Relaxed structures from a DFT study of these cases, among others:
- the reaction InCl* + F* + HCl(g) → InCl2* + HF(g) at a top In atom (originally bonded to 6 F) on InF3(01-12)
- the reaction In* + 3 F* + 2 HCl(g) → In vacancy + InFCl2(g) + 2 HF(g) at a top In atom (originally bonded to 6 F) on InF3(01-12)
- the reaction InCl2* + F* → In vacancy + InFCl2(g) at a top In atom (originally bonded to 6 F) on InF3(01-12)
- the reaction In* + 3 F* → In vacancy + InF3(g) at a top In atom (originally bonded to 6 F) on InF3(01-12)
- the reaction In* + 3 F* + 2 SiCl4(g) → In vacancy + InFCl2(g) + 2 SiFCl3(g) at a top In atom (originally bonded to 6 F) on InF3(01-12)
- a top In atom (originally bonded to 6 F) carrying 2 Cl (the surface has 2 F fewer) on InF3(01-12)
- a top In atom (originally bonded to 6 F) carrying 1 Cl (the surface has 1 F fewer) on InF3(01-12)
- the reaction InCl* + F* + SiCl4(g) → InCl2* + SiFCl3(g) at a top In atom (originally bonded to 6 F) on InF3(01-12)

They can include metastable forms and reference structures, such as a clean host or a free molecule. Learned potentials proposed many of the starting structures, and made any amorphous part.

A slab (Cl2F70In24), relaxed in r2SCAN+rVV10 with the first 24 atoms held:
96
Lattice="11.4597 0 0 5.7299 10.2496 0 0 0 30" pbc="T T F"
F 4.925 1.24 6.003
F 10.655 1.24 6.003
F 7.801 6.435 6
F 13.531 6.436 6
F 10.554 8.828 6.565
F 16.284 8.828 6.565
F 7.689 9.105 6.56
F 13.419 9.105 6.56
F 5.389 3.709 6.727
F 11.118 3.709 6.727
F 2.524 3.971 6.723
F 8.254 3.971 6.723
In 0.406 0.037 7.272
In 6.136 0.037 7.272
F 1.966 1.437 7.312
F 7.696 1.437 7.312
In 3.796 2.465 7.317
In 9.526 2.465 7.317
In 6.662 5.218 7.319
In 12.392 5.218 7.319
F 4.825 6.239 7.313
F 10.555 6.239 7.314
In 9 7.645 7.278
In 14.73 7.645 7.277
F 4.719 0.986 8.481
F 10.461 0.996 8.482
F 7.56 6.718 8.464
F 13.288 6.718 8.462
F 9.626 8.372 9.126
F 15.355 8.377 9.122
F 6.771 9.606 9.142
F 12.497 9.574 9.118
F 3.714 3.342 9.195
F 9.455 3.326 9.21
F 6.619 4.301 9.183
F 12.346 4.296 9.184
F 11.569 6.748 10.508
F 5.837 6.769 10.508
F 3.002 0.868 10.633
F 8.751 0.862 10.63
F 8.79 5.911 10.62
F 14.517 5.906 10.604
F 5.966 1.762 10.677
F 11.683 1.751 10.753
In 4.101 2.561 11.092
In 9.82 2.563 11.127
In 6.937 5.11 11.088
In 12.676 5.095 11.089
In 9.801 7.647 11.085
In 15.516 7.649 11.083
In 6.944 10.231 11.142
In 12.669 10.234 11.091
F 7.958 8.474 11.534
F 13.652 8.455 11.481
F 5.093 4.304 11.571
F 10.838 4.293 11.611
F 10.869 9.349 11.584
F 16.603 9.337 11.583
F 2.323 3.445 11.68
F 8.045 3.459 11.673
F 4.298 1.812 13.029
F 7.218 5.917 12.99
F 12.978 5.872 13.006
F 4.39 6.856 12.985
F 10.182 6.882 12.991
F 7.113 0.664 13.051
F 9.975 1.867 13.109
F 1.366 0.615 13.152
F 6.353 3.483 13.716
F 14.908 9.248 13.697
F 12.081 3.409 13.788
F 9.18 9.209 13.842
F 6.238 8.658 14.692
F 12.03 8.673 14.75
F 3.423 4.044 14.799
In 4.897 2.551 14.878
F 9.089 4.085 14.875
In 7.193 5.015 14.862
In 13.003 4.957 14.868
In 4.353 7.749 14.858
In 10.17 7.696 14.896
In 13.463 10.176 14.891
In 10.551 2.616 14.967
In 7.729 10.129 14.994
F 8.447 6.56 15.387
F 3.223 1.505 15.524
F 5.592 6.224 15.502
F 11.389 6.167 15.472
F 14.213 6.525 15.466
F 6.076 0.994 15.597
F 8.838 1.538 15.573
F 6.108 3.737 16.172
F 11.852 3.799 16.216
F 14.712 9.014 16.168
Cl 11.66 0.859 16.364
Cl 9.174 9.002 16.789

A slab (Cl2F70In24), relaxed in r2SCAN+rVV10 with the first 24 atoms held:
96
Lattice="11.4597 0 0 5.7299 10.2496 0 0 0 30" pbc="T T F"
F 4.925 1.24 6.003
F 10.655 1.24 6.003
F 7.801 6.435 6
F 13.531 6.436 6
F 10.554 8.828 6.565
F 16.284 8.828 6.565
F 7.689 9.105 6.56
F 13.419 9.105 6.56
F 5.389 3.709 6.727
F 11.118 3.709 6.727
F 2.524 3.971 6.723
F 8.254 3.971 6.723
In 0.406 0.037 7.272
In 6.136 0.037 7.272
F 1.966 1.437 7.312
F 7.696 1.437 7.312
In 3.796 2.465 7.317
In 9.526 2.465 7.317
In 6.662 5.218 7.319
In 12.392 5.218 7.319
F 4.825 6.239 7.313
F 10.555 6.239 7.314
In 9 7.645 7.278
In 14.73 7.645 7.277
F 4.723 0.986 8.48
F 10.467 1.003 8.485
F 7.557 6.719 8.463
F 13.287 6.719 8.462
F 9.618 8.381 9.125
F 15.355 8.375 9.123
F 6.771 9.602 9.141
F 12.49 9.57 9.12
F 3.714 3.318 9.209
F 9.453 3.343 9.197
F 6.613 4.296 9.178
F 12.341 4.302 9.185
F 5.832 6.771 10.507
F 11.559 6.759 10.509
F 8.728 0.874 10.592
F 8.783 5.921 10.619
F 14.511 5.905 10.609
F 3.003 0.863 10.651
F 5.94 1.757 10.718
F 11.684 1.753 10.748
In 4.082 2.562 11.132
In 9.815 2.561 11.104
In 6.93 5.109 11.077
In 12.663 5.104 11.092
In 15.509 7.646 11.087
In 9.792 7.657 11.084
In 6.936 10.228 11.139
In 12.663 10.232 11.092
F 13.647 8.455 11.479
F 5.087 4.304 11.577
F 10.818 4.301 11.59
F 7.956 8.481 11.562
F 16.593 9.34 11.584
F 10.862 9.355 11.596
F 2.299 3.445 11.672
F 8.041 3.461 11.655
F 7.222 5.93 12.971
F 12.958 5.902 13.002
F 4.394 6.865 12.992
F 10.158 6.942 13.009
F 1.371 0.58 13.148
F 7.132 0.646 13.053
F 4.243 1.81 13.098
F 9.949 1.83 13.064
F 12.078 3.419 13.725
F 6.377 3.478 13.697
F 14.886 9.207 13.714
F 9.172 9.29 13.947
F 3.478 4.166 14.514
F 9.092 4.039 14.823
In 13.004 4.928 14.839
In 7.224 5.014 14.833
F 12.018 8.695 14.837
In 4.909 2.633 14.888
In 10.57 2.578 14.905
In 10.166 7.717 14.928
In 15.766 7.706 14.889
F 6.174 8.676 14.892
In 13.478 10.187 14.907
In 7.63 10.151 15.047
F 11.377 6.138 15.434
F 8.472 6.534 15.374
F 5.584 6.188 15.456
F 14.186 6.478 15.537
F 6.107 1.049 15.561
F 11.657 0.967 15.634
F 8.937 1.479 15.62
Cl 3.01 1.852 16.234
F 11.842 3.724 16.173
F 6.165 3.77 16.174
F 14.688 8.988 16.19
Cl 9.041 8.905 16.838

A slab (Cl2F70In24), relaxed in r2SCAN+rVV10 with the first 24 atoms held:
96
Lattice="11.4597 0 0 5.7299 10.2496 0 0 0 30" pbc="T T F"
F 4.925 1.24 6.003
F 10.655 1.24 6.003
F 7.801 6.435 6
F 13.531 6.436 6
F 10.554 8.828 6.565
F 16.284 8.828 6.565
F 7.689 9.105 6.56
F 13.419 9.105 6.56
F 5.389 3.709 6.727
F 11.118 3.709 6.727
F 2.524 3.971 6.723
F 8.254 3.971 6.723
In 0.406 0.037 7.272
In 6.136 0.037 7.272
F 1.966 1.437 7.312
F 7.696 1.437 7.312
In 3.796 2.465 7.317
In 9.526 2.465 7.317
In 6.662 5.218 7.319
In 12.392 5.218 7.319
F 4.825 6.239 7.313
F 10.555 6.239 7.314
In 9 7.645 7.278
In 14.73 7.645 7.277
F 4.718 0.983 8.48
F 10.479 1.014 8.49
F 7.543 6.732 8.46
F 13.285 6.722 8.459
F 9.637 8.372 9.121
F 15.339 8.379 9.128
F 6.778 9.612 9.14
F 12.489 9.562 9.121
F 3.714 3.328 9.204
F 9.457 3.348 9.193
F 6.611 4.306 9.181
F 12.352 4.31 9.192
F 5.827 6.777 10.538
F 11.599 6.777 10.531
F 8.727 0.878 10.563
F 8.802 5.917 10.583
F 14.506 5.918 10.617
F 3.005 0.873 10.671
F 5.954 1.769 10.682
F 11.699 1.754 10.775
In 4.102 2.574 11.116
In 9.819 2.555 11.095
In 6.95 5.121 11.077
In 12.669 5.099 11.11
In 9.809 7.648 11.081
In 15.501 7.659 11.092
In 6.946 10.22 11.145
In 12.662 10.244 11.085
F 7.955 8.455 11.504
F 8.047 3.462 11.643
F 5.102 4.318 11.578
F 10.815 4.305 11.571
F 13.672 8.504 11.562
F 10.862 9.362 11.593
F 16.585 9.356 11.555
F 2.325 3.454 11.69
F 7.192 0.708 13.022
F 7.279 5.935 12.965
F 12.991 5.885 13.028
F 4.302 6.937 13.029
F 10.172 6.881 12.986
F 4.29 1.812 13.062
F 9.939 1.85 13.062
F 1.312 0.448 13.194
F 12.046 3.44 13.71
F 6.389 3.478 13.692
F 15.068 9.323 13.835
F 9.076 9.173 13.872
F 12.032 8.7 14.536
F 3.383 4.013 14.704
In 7.245 5.012 14.831
In 4.925 2.613 14.881
In 10.573 2.572 14.907
F 9.087 4.025 14.857
In 12.961 4.91 14.866
In 10.202 7.718 14.883
In 13.462 10.196 14.869
In 15.658 7.666 14.978
In 7.796 10.24 15.096
F 5.458 6.007 15.218
F 8.479 6.562 15.399
F 11.402 6.18 15.468
F 6.109 1.037 15.561
F 11.939 1.212 15.637
F 9.021 1.401 15.642
F 3.282 1.575 15.639
F 14.179 6.376 15.641
Cl 6.18 8.624 16.115
F 6.184 3.731 16.174
F 11.793 3.762 16.193
F 14.376 8.885 16.21
Cl 9.479 9.099 16.795

A slab (Cl2F70In24), relaxed in r2SCAN+rVV10 with the first 24 atoms held:
96
Lattice="11.4597 0 0 5.7299 10.2496 0 0 0 30" pbc="T T F"
F 4.925 1.24 6.003
F 10.655 1.24 6.003
F 7.801 6.435 6
F 13.531 6.436 6
F 10.554 8.828 6.565
F 16.284 8.828 6.565
F 7.689 9.105 6.56
F 13.419 9.105 6.56
F 5.389 3.709 6.727
F 11.118 3.709 6.727
F 2.524 3.971 6.723
F 8.254 3.971 6.723
In 0.406 0.037 7.272
In 6.136 0.037 7.272
F 1.966 1.437 7.312
F 7.696 1.437 7.312
In 3.796 2.465 7.317
In 9.526 2.465 7.317
In 6.662 5.218 7.319
In 12.392 5.218 7.319
F 4.825 6.239 7.313
F 10.555 6.239 7.314
In 9 7.645 7.278
In 14.73 7.645 7.277
F 4.724 0.987 8.48
F 10.468 1.004 8.486
F 7.558 6.718 8.464
F 13.287 6.719 8.462
F 9.614 8.384 9.126
F 15.353 8.376 9.124
F 6.772 9.602 9.141
F 12.489 9.57 9.12
F 3.714 3.318 9.209
F 9.454 3.344 9.197
F 6.616 4.297 9.179
F 12.343 4.301 9.185
F 5.833 6.773 10.506
F 11.562 6.761 10.507
F 8.73 0.874 10.592
F 8.785 5.923 10.617
F 14.514 5.906 10.609
F 3.006 0.863 10.65
F 5.943 1.759 10.715
F 11.685 1.753 10.748
In 4.085 2.562 11.131
In 9.816 2.563 11.103
In 6.933 5.111 11.077
In 12.665 5.105 11.09
In 15.511 7.648 11.087
In 9.795 7.658 11.083
In 6.939 10.229 11.138
In 12.665 10.233 11.091
F 13.648 8.456 11.478
F 5.09 4.304 11.576
F 10.821 4.302 11.591
F 7.96 8.484 11.564
F 16.595 9.341 11.582
F 10.862 9.358 11.594
F 2.302 3.447 11.672
F 8.042 3.462 11.654
F 7.222 5.933 12.971
F 12.957 5.902 13
F 4.392 6.864 12.992
F 10.159 6.944 13.008
F 1.377 0.58 13.148
F 7.133 0.646 13.053
F 4.245 1.811 13.097
F 9.951 1.834 13.064
F 12.082 3.415 13.727
F 6.378 3.477 13.697
F 14.891 9.211 13.716
F 9.175 9.294 13.948
F 3.477 4.165 14.516
F 9.091 4.037 14.826
In 13.003 4.929 14.838
In 7.225 5.014 14.831
F 12.018 8.695 14.835
In 4.911 2.634 14.888
In 10.571 2.579 14.906
In 4.307 7.706 14.888
In 10.166 7.717 14.928
F 6.172 8.68 14.892
In 13.479 10.187 14.907
In 7.631 10.152 15.048
F 11.382 6.144 15.438
F 8.473 6.533 15.373
F 5.587 6.191 15.456
F 14.19 6.475 15.538
F 6.108 1.049 15.561
F 11.659 0.968 15.636
F 8.94 1.477 15.62
Cl 3.01 1.855 16.233
F 11.848 3.72 16.174
F 6.166 3.772 16.173
F 14.689 8.988 16.189
Cl 9.039 8.907 16.838
